Relaxed structures: I4/mmm In(101) on P-6m2 MoC(10-10)

5 cells of In(101) on 6 of MoC(10-10), with [10-1] along [1-210]; the film is strained by +2.3% and +0.9% in the plane and −2.6% along its normal. The learned potential PET-MAD placed the film on the substrate, for up to three pairs of terminations. DFT then relaxed up to 6 Å on each side of the interface, with the rest of the substrate held and the rest of the film rigid, and the same atoms of each slab alone.

The interface (C30In25Mo30), relaxed in r2SCAN+rVV10:
85
Lattice="0 5.8175 0 -8.459 -2.9088 0 0 0 38.4" pbc="T T F"
Mo -5.64 -0.005 7.653
Mo -2.82 -0.005 7.653
Mo -5.64 2.904 7.653
Mo -2.82 2.904 7.653
Mo -0.001 2.904 7.653
Mo -0.001 5.813 7.653
C -7.051 -1.46 8.352
C -7.051 1.449 8.352
C -4.232 1.449 8.352
C -1.412 1.449 8.352
C -4.232 4.358 8.352
C -1.412 4.358 8.352
Mo -5.64 -1.455 10.077
Mo -5.64 1.454 10.077
Mo -2.821 1.454 10.077
Mo -0.001 1.454 10.077
Mo -2.821 4.363 10.077
Mo -0.001 4.363 10.077
C -7.054 0 10.92
C -4.234 0 10.92
C -1.414 0 10.92
C -7.054 2.909 10.92
C -4.234 2.909 10.92
C -1.414 2.909 10.92
Mo -5.639 0 12.596
Mo -2.82 0 12.596
Mo 0 0 12.596
Mo -5.639 2.909 12.596
Mo -2.82 2.909 12.596
Mo 0 2.909 12.596
C -7.049 -1.454 13.436
C -4.23 -1.454 13.436
C -7.049 1.454 13.436
C -4.23 1.454 13.436
C -1.41 1.454 13.436
C -1.41 4.363 13.436
Mo -5.639 -1.453 15.111
Mo -8.457 1.455 15.11
Mo -5.639 1.455 15.11
Mo -2.82 1.455 15.109
Mo 0 1.456 15.111
Mo -2.819 4.364 15.11
C -7.048 0 15.94
C -4.231 0 15.939
C -1.409 0 15.935
C -7.047 2.911 15.939
C -4.23 2.912 15.936
C -1.408 2.91 15.934
Mo -8.458 0.005 17.613
Mo -5.638 0.008 17.616
Mo -2.818 0.003 17.61
Mo -8.455 2.908 17.609
Mo -5.638 2.907 17.612
Mo -2.822 2.91 17.608
C -7.041 -1.453 18.326
C -4.238 -1.452 18.317
C -7.053 1.46 18.308
C -4.22 1.461 18.301
C -1.397 1.457 18.28
C -1.421 4.365 18.29
In -5.595 -1.391 20.363
In -0.495 1.52 20.44
In -2.218 4.454 20.471
In -7.271 1.529 20.568
In -3.915 1.505 20.558
In -7.086 -0.492 23.225
In -5.432 2.466 23.238
In -2.037 2.451 23.187
In -0.35 5.368 23.247
In -3.72 -0.483 23.26
In -5.593 -0.031 26.046
In -2.21 -0.031 26.046
In -7.285 2.878 26.046
In -3.901 2.878 26.046
In -0.518 2.878 26.046
In -7.284 0.946 28.604
In -3.901 0.946 28.604
In -0.517 0.946 28.604
In -5.593 3.855 28.604
In -2.209 3.855 28.604
In -7.285 -0.978 31.257
In -3.901 -0.978 31.257
In -5.593 1.931 31.257
In -2.21 1.931 31.257
In -0.518 4.84 31.257

The strained slab of I4/mmm In(101) alone (In25), relaxed in r2SCAN+rVV10:
25
Lattice="0 5.8175 0 -8.459 -2.9088 0 0 0 24" pbc="T T F"
In -5.558 -1.406 6.759
In -7.252 1.503 6.76
In -3.866 1.504 6.759
In -0.483 1.505 6.758
In -2.175 4.414 6.757
In -7.251 -0.509 9.416
In -3.869 -0.507 9.415
In -5.559 2.4 9.416
In -2.174 2.403 9.415
In -0.487 5.311 9.416
In -7.252 -2.456 11.995
In -5.561 0.452 11.995
In -2.177 0.452 11.995
In -3.869 3.361 11.995
In -0.485 3.361 11.995
In -5.56 -1.479 14.552
In -7.252 1.43 14.552
In -3.868 1.43 14.552
In -0.484 1.43 14.552
In -2.176 4.339 14.552
In -7.252 -0.495 17.205
In -3.869 -0.495 17.205
In -5.56 2.414 17.205
In -2.177 2.414 17.205
In -0.485 5.323 17.205
